Relaxed crystal structures

Cu7Se4 (Cmm2), relaxed in r2SCAN:
{"group": "Cmm2", "cell": {"a": 8.889, "b": 9.044, "c": 4.472}, "sites": [["Cu", "4c", 0.25, 0.25, 0], ["Cu", "4d", 0.1448, 0, 0.7761], ["Cu", "4e", 0, 0.3437, 0.2383], ["Cu", "2a", 0, 0, 0.2782], ["Se", "4d", 0.2729, 0, 0.2764], ["Se", "4e", 0, 0.2367, 0.7322]]}

Cu6As2Se (P4/nmm), relaxed in r2SCAN:
{"group": "P4/nmm", "origin": 1, "cell": {"a": 3.802, "c": 17.723}, "sites": [["Cu", "2a", 0, 0, 0], ["Cu", "4f", 0, 0, 0.328], ["Cu", "2c", 0, 0.5, 0.0994], ["Cu", "2c", 0, 0.5, 0.7715], ["Cu", "2c", 0, 0.5, 0.4284], ["As", "2c", 0, 0.5, 0.907], ["As", "2c", 0, 0.5, 0.2365], ["Se", "2c", 0, 0.5, 0.5711]]}

Cu8As3Se (Pmma), relaxed in r2SCAN:
{"group": "Pmma", "cell": {"a": 5.392, "b": 5.361, "c": 11.76}, "sites": [["Cu", "8l", -0.0048, 0.2542, 0.2524], ["Cu", "2e", 0.25, 0, 0.8947], ["Cu", "2f", 0.25, 0.5, 0.0999], ["Cu", "2e", 0.25, 0, 0.4003], ["Cu", "2f", 0.25, 0.5, 0.5941], ["As", "2f", 0.25, 0.5, 0.8922], ["As", "2e", 0.25, 0, 0.6068], ["As", "2f", 0.25, 0.5, 0.39], ["Se", "2e", 0.25, 0, 0.1058]]}

Cu2Se (P-3m1), relaxed in PBEsol:
{"group": "P-3m1", "cell": {"a": 4.052, "c": 6.823}, "sites": [["Cu", "2c", 0, 0, 0.1975], ["Cu", "2d", "1/3", "2/3", 0.9343], ["Se", "2d", "1/3", "2/3", 0.2888]]}

Cu24AsSe11 (P1), relaxed in r2SCAN:
{"group": "P1", "cell": {"a": 7.039, "b": 6.926, "c": 14.385, "alpha": 84.97, "beta": 93.06, "gamma": 120.79}, "sites": [["Cu", "1a", 0.325, 0.43, 0.041], ["Cu", "1a", 0.6207, 0.9144, 0.0413], ["Cu", "1a", 0.1117, 0.6683, 0.066], ["Cu", "1a", 0.7674, 0.6319, 0.9833], ["Cu", "1a", 0.394, 0.1151, 0.9849], ["Cu", "1a", 0.9234, 0.3292, 0.9758], ["Cu", "1a", 0.0372, 0.0001, 0.0885], ["Cu", "1a", 0.9975, 0.0367, 0.9086], ["Cu", "1a", 0.3685, 0.6432, 0.1883], ["Cu", "1a", 0.6626, 0.3781, 0.8412], ["Cu", "1a", 0.7084, 0.3238, 0.1101], ["Cu", "1a", 0.3055, 0.7022, 0.9163], ["Cu", "1a", 0.7117, 0.3623, 0.5287], ["Cu", "1a", 0.0814, 0.8744, 0.5314], ["Cu", "1a", 0.5851, 0.6427, 0.5608], ["Cu", "1a", 0.1287, 0.5449, 0.4717], ["Cu", "1a", 0.8622, 0.0931, 0.4818], ["Cu", "1a", 0.3667, 0.3416, 0.4477], ["Cu", "1a", 0.5331, -0.0279, 0.6046], ["Cu", "1a", 0.4362, 0.0033, 0.4306], ["Cu", "1a", 0.8632, 0.6173, 0.6849], ["Cu", "1a", 0.1111, 0.3525, 0.3174], ["Cu", "1a", 0.2063, 0.3034, 0.6039], ["Cu", "1a", 0.7662, 0.6767, 0.4085], ["As", "1a", 0.0266, 0.3018, 0.1514], ["Se", "1a", 0.3651, -0.0049, 0.1512], ["Se", "1a", 0.705, 0.6578, 0.1436], ["Se", "1a", 0.6568, 0.0312, 0.8756], ["Se", "1a", 1.0034, 0.7253, 0.8506], ["Se", "1a", 0.3339, 0.3799, 0.8779], ["Se", "1a", 0.8666, -0.0304, 0.6453], ["Se", "1a", 0.5149, 0.2788, 0.6692], ["Se", "1a", 0.1947, 0.6368, 0.6311], ["Se", "1a", 0.111, 0.0041, 0.3657], ["Se", "1a", 0.4496, 0.7008, 0.3587], ["Se", "1a", 0.7784, 0.3393, 0.3718]]}

Cu24AsSe6S5 (P1), relaxed in PBEsol:
{"group": "P1", "cell": {"a": 6.811, "b": 6.742, "c": 14.067, "alpha": 84.45, "beta": 92.6, "gamma": 120.64}, "sites": [["Cu", "1a", 0.325, 0.43, 0.041], ["Cu", "1a", 0.6924, 0.9672, 0.0442], ["Cu", "1a", 0.1414, 0.7047, 0.0696], ["Cu", "1a", 0.7478, 0.6413, 0.9809], ["Cu", "1a", 0.4559, 0.1558, 0.9836], ["Cu", "1a", 0.9503, 0.3868, 0.9691], ["Cu", "1a", 0.0785, 0.0204, 0.1174], ["Cu", "1a", 1.0432, 0.0745, 0.9357], ["Cu", "1a", 0.427, 0.6887, 0.1856], ["Cu", "1a", 0.71, 0.4222, 0.8312], ["Cu", "1a", 0.7382, 0.3585, 0.1184], ["Cu", "1a", 0.3653, 0.7495, 0.9222], ["Cu", "1a", 0.9045, 0.5, 0.5341], ["Cu", "1a", 0.1796, 0.9574, 0.5273], ["Cu", "1a", 0.6925, 0.727, 0.5583], ["Cu", "1a", 0.3386, 0.6891, 0.4767], ["Cu", "1a", 0.9606, 0.1744, 0.4766], ["Cu", "1a", 0.4836, 0.3942, 0.4564], ["Cu", "1a", 0.6033, 1.0629, 0.5736], ["Cu", "1a", 0.5365, 0.0882, 0.3909], ["Cu", "1a", 0.9407, 0.709, 0.6903], ["Cu", "1a", 0.198, 0.4378, 0.3318], ["Cu", "1a", 0.2768, 0.3729, 0.602], ["Cu", "1a", 0.8557, 0.7603, 0.3957], ["As", "1a", 0.0613, 0.3371, 0.1665], ["S", "1a", 0.4095, 1.0221, 0.1436], ["S", "1a", 0.7429, 0.6893, 0.1396], ["Se", "1a", 0.7116, 0.0723, 0.8668], ["Se", "1a", 0.0521, 0.7753, 0.8586], ["Se", "1a", 0.3742, 0.4205, 0.873], ["Se", "1a", 0.925, 1.0552, 0.6515], ["Se", "1a", 0.5962, 0.353, 0.6602], ["Se", "1a", 0.2738, 0.7146, 0.6393], ["S", "1a", 0.1986, 0.0957, 0.3719], ["S", "1a", 0.544, 0.7765, 0.343], ["S", "1a", 0.8677, 0.4256, 0.3794]]}

Cu12AsSe5 (P1), relaxed in PBEsol:
{"group": "P1", "cell": {"a": 6.88, "b": 6.854, "c": 14.17, "alpha": 84.49, "beta": 92.9, "gamma": 120.53}, "sites": [["Cu", "1a", 0.325, 0.43, 0.041], ["Cu", "1a", 0.6021, 0.9094, 0.0355], ["Cu", "1a", 0.0526, 0.6647, 0.0663], ["Cu", "1a", 0.7197, 0.6249, 0.9734], ["Cu", "1a", 0.3577, 0.0997, 0.9762], ["Cu", "1a", 0.8941, 0.3323, 0.9656], ["Cu", "1a", 0.003, 0.0001, 0.0804], ["Cu", "1a", 0.9534, 0.025, 0.9032], ["Cu", "1a", 0.3407, 0.6446, 0.1782], ["Cu", "1a", 0.6206, 0.3792, 0.8322], ["Cu", "1a", 0.6635, 0.316, 0.0998], ["Cu", "1a", 0.2653, 0.6975, 0.9193], ["Cu", "1a", 0.6941, 0.3711, 0.5269], ["Cu", "1a", 0.0636, 0.8872, 0.5261], ["Cu", "1a", 0.537, 0.6484, 0.5489], ["Cu", "1a", 0.107, 0.5528, 0.4645], ["Cu", "1a", 0.8315, 0.0894, 0.4728], ["Cu", "1a", 0.3408, 0.3316, 0.4408], ["Cu", "1a", 0.4838, 0.9702, 0.598], ["Cu", "1a", 0.411, -0.0034, 0.4232], ["Cu", "1a", 0.817, 0.6129, 0.674], ["Cu", "1a", 0.08, 0.3512, 0.3121], ["Cu", "1a", 0.1628, 0.2909, 0.5942], ["Cu", "1a", 0.7474, 0.6811, 0.4042], ["As", "1a", -0.0068, 0.2986, 0.1453], ["Se", "1a", 0.3277, 0.9906, 0.1502], ["As", "1a", 0.6813, 0.6525, 0.1426], ["Se", "1a", 0.6107, 0.0283, 0.8667], ["Se", "1a", -0.0315, 0.7238, 0.8389], ["Se", "1a", 0.2838, 0.3752, 0.8721], ["Se", "1a", 0.8199, 0.9626, 0.6409], ["Se", "1a", 0.4684, 0.2676, 0.6667], ["Se", "1a", 0.1525, 0.6223, 0.6288], ["Se", "1a", 0.0867, 0.0044, 0.3528], ["Se", "1a", 0.4251, 0.7, 0.3487], ["Se", "1a", 0.7456, 0.3411, 0.3636]]}

Cu25As2Se10 (P1), relaxed in PBEsol:
{"group": "P1", "cell": {"a": 6.833, "b": 6.876, "c": 14.534, "alpha": 84.54, "beta": 90.77, "gamma": 121.08}, "sites": [["Cu", "1a", 0.325, 0.43, 0.041], ["Cu", "1a", 0.6072, 0.8828, 0.0307], ["Cu", "1a", 0.0735, 0.6647, 0.0644], ["Cu", "1a", 0.7399, 0.6048, 0.9744], ["Cu", "1a", 0.3876, 0.1066, 0.9816], ["Cu", "1a", 0.9101, 0.3176, 0.9727], ["Cu", "1a", -0.1633, 0.9252, 0.2494], ["Cu", "1a", 0.9749, 0.0161, 0.9118], ["Cu", "1a", 0.3485, 0.641, 0.1785], ["Cu", "1a", 0.6518, 0.381, 0.8352], ["Cu", "1a", 0.6812, 0.307, 0.1054], ["Cu", "1a", 0.2774, 0.6963, 0.9168], ["Cu", "1a", 0.6912, 0.3877, 0.5336], ["Cu", "1a", 0.0843, 0.8886, 0.5306], ["Cu", "1a", 0.5633, 0.6827, 0.5465], ["Cu", "1a", 0.121, 0.5529, 0.473], ["Cu", "1a", 0.8739, 0.1101, 0.4834], ["Cu", "1a", 0.3657, 0.3638, 0.4423], ["Cu", "1a", 0.5184, 0.9878, 0.6093], ["Cu", "1a", 0.4555, 0.9836, 0.4398], ["Cu", "1a", 0.8369, 0.6172, 0.6781], ["Cu", "1a", 0.1097, 0.349, 0.316], ["Cu", "1a", 0.2071, 0.3035, 0.5991], ["Cu", "1a", 0.783, 0.7015, 0.4083], ["Cu", "1a", 1.0165, 0, 0.0837], ["As", "1a", 1.0025, 0.2921, 0.1547], ["As", "1a", 0.6866, 0.6372, 0.1388], ["Se", "1a", 0.3336, 0.9809, 0.1511], ["Se", "1a", 0.6387, 0.0313, 0.8706], ["Se", "1a", 0.9974, 0.7355, 0.8366], ["Se", "1a", 0.3093, 0.376, 0.88], ["Se", "1a", 0.8526, 0.9701, 0.6451], ["Se", "1a", 0.4875, 0.2638, 0.6808], ["Se", "1a", 0.182, 0.6309, 0.6295], ["Se", "1a", 0.1504, 0.0196, 0.3619], ["Se", "1a", 0.4654, 0.7212, 0.3413], ["Se", "1a", 0.7826, 0.3516, 0.3778]]}

Cu24AsSe6S5 (P1), relaxed in r2SCAN:
{"group": "P1", "cell": {"a": 6.959, "b": 6.823, "c": 14.19, "alpha": 84.56, "beta": 93.07, "gamma": 120.99}, "sites": [["Cu", "1a", 0.325, 0.43, 0.041], ["Cu", "1a", 0.713, 0.9726, 0.0456], ["Cu", "1a", 0.1593, 0.7068, 0.0725], ["Cu", "1a", 0.7691, 0.6467, 0.9874], ["Cu", "1a", 0.4782, 0.1725, 0.9875], ["Cu", "1a", 0.9568, 0.3929, 0.9726], ["Cu", "1a", 0.0971, 0.0251, 0.122], ["Cu", "1a", 0.0559, 0.0835, 0.9367], ["Cu", "1a", 0.4456, 0.6947, 0.1853], ["Cu", "1a", 0.7214, 0.4281, 0.8331], ["Cu", "1a", 0.7595, 0.367, 0.1254], ["Cu", "1a", 0.3761, 0.7537, 0.9234], ["Cu", "1a", 0.8169, 0.4469, 0.5423], ["Cu", "1a", 0.1941, 0.9543, 0.5425], ["Cu", "1a", 0.6868, 0.7336, 0.571], ["Cu", "1a", 0.2981, 0.6638, 0.4923], ["Cu", "1a", 0.9898, 0.1989, 0.4939], ["Cu", "1a", 0.4656, 0.4181, 0.4624], ["Cu", "1a", 0.6256, 0.0483, 0.6264], ["Cu", "1a", 0.5525, 0.0898, 0.4395], ["Cu", "1a", 0.9668, 0.7078, 0.6917], ["Cu", "1a", 0.213, 0.4359, 0.3296], ["Cu", "1a", 0.3044, 0.3869, 0.6276], ["Cu", "1a", 0.8676, 0.7631, 0.4174], ["As", "1a", 0.0797, 0.3444, 0.1676], ["S", "1a", 0.4266, 0.0284, 0.1432], ["S", "1a", 0.7594, 0.6989, 0.1436], ["Se", "1a", 0.7226, 0.0769, 0.8729], ["Se", "1a", 0.0629, 0.777, 0.8666], ["Se", "1a", 0.3905, 0.4263, 0.8781], ["S", "1a", 0.962, 0.0508, 0.6464], ["S", "1a", 0.6185, 0.3716, 0.6728], ["S", "1a", 0.2885, 0.7216, 0.6448], ["Se", "1a", 0.2208, 0.086, 0.3747], ["Se", "1a", 0.5564, 0.7877, 0.3599], ["Se", "1a", 0.8863, 0.4308, 0.3838]]}

Cu12AsSe3S2 (P-1), relaxed in PBEsol:
{"group": "P-1", "cell": {"a": 6.93, "b": 6.799, "c": 13.812, "alpha": 83.03, "beta": 95.5, "gamma": 121.36}, "sites": [["Cu", "2i", 0.0194, 0.8587, 0.7841], ["Cu", "2i", 0.3866, 0.4041, 0.7869], ["Cu", "2i", 0.8301, 0.1526, 0.8062], ["Cu", "2i", 0.4289, 0.079, 0.7223], ["Cu", "2i", 0.1412, 0.5855, 0.7242], ["Cu", "2i", 0.6358, 0.8187, 0.714], ["Cu", "2i", 0.7673, 0.452, 0.8657], ["Cu", "2i", 0.7287, 0.5104, 0.6784], ["Cu", "2i", 0.1199, 0.1259, 0.926], ["Cu", "2i", 0.3832, 0.8554, 0.5729], ["Cu", "2i", 0.4256, 0.7968, 0.8613], ["Cu", "2i", 0.0496, 0.1797, 0.6637], ["As", "2i", 0.7523, 0.7769, 0.9027], ["S", "2i", 0.097, 0.4586, 0.8886], ["S", "2i", 0.4279, 0.1232, 0.8856], ["Se", "2i", 0.3914, 0.507, 0.6083], ["Se", "2i", 0.7307, 0.2067, 0.604], ["Se", "2i", 0.0543, 0.8544, 0.6114]]}

Cu24AsSe9S2 (P1), relaxed in r2SCAN:
{"group": "P1", "cell": {"a": 7.031, "b": 6.896, "c": 14.315, "alpha": 84.41, "beta": 93.02, "gamma": 121.21}, "sites": [["Cu", "1a", 0.325, 0.43, 0.041], ["Cu", "1a", 0.6839, 0.9279, 0.0391], ["Cu", "1a", 0.1617, 0.7068, 0.0681], ["Cu", "1a", 0.7965, 0.6474, 0.992], ["Cu", "1a", 0.4732, 0.1692, 0.9912], ["Cu", "1a", 0.9415, 0.3596, 0.9864], ["Cu", "1a", 0.0837, 0.0192, 0.1182], ["Cu", "1a", 0.0492, 0.0758, 0.9331], ["Cu", "1a", 0.432, 0.69, 0.184], ["Cu", "1a", 0.7179, 0.422, 0.8437], ["Cu", "1a", 0.7447, 0.3617, 0.1297], ["Cu", "1a", 0.3606, 0.7388, 0.9181], ["Cu", "1a", 0.8098, 0.4441, 0.5365], ["Cu", "1a", 0.1629, 0.9377, 0.5369], ["Cu", "1a", 0.6626, 0.7129, 0.5647], ["Cu", "1a", 0.2603, 0.6421, 0.4812], ["Cu", "1a", 0.9549, 0.1728, 0.4862], ["Cu", "1a", 0.4529, 0.4089, 0.4538], ["Cu", "1a", 0.6034, 0.0367, 0.6057], ["Cu", "1a", 0.5241, 0.0752, 0.4298], ["Cu", "1a", 0.9348, 0.685, 0.6932], ["Cu", "1a", 0.1915, 0.4248, 0.3248], ["Cu", "1a", 0.2826, 0.3681, 0.6104], ["Cu", "1a", 0.8451, 0.7498, 0.412], ["As", "1a", 0.0677, 0.3395, 0.1625], ["S", "1a", 0.4101, 0.0229, 0.1437], ["S", "1a", 0.7464, 0.6927, 0.1443], ["Se", "1a", 0.714, 0.0715, 0.8768], ["Se", "1a", 0.0576, 0.7729, 0.8633], ["Se", "1a", 0.3846, 0.4163, 0.8806], ["Se", "1a", 0.9368, 0.0353, 0.6511], ["Se", "1a", 0.5881, 0.3402, 0.6733], ["Se", "1a", 0.2647, 0.6973, 0.6433], ["Se", "1a", 0.1953, 0.0755, 0.3709], ["Se", "1a", 0.5349, 0.7744, 0.3552], ["Se", "1a", 0.8634, 0.4169, 0.3783]]}
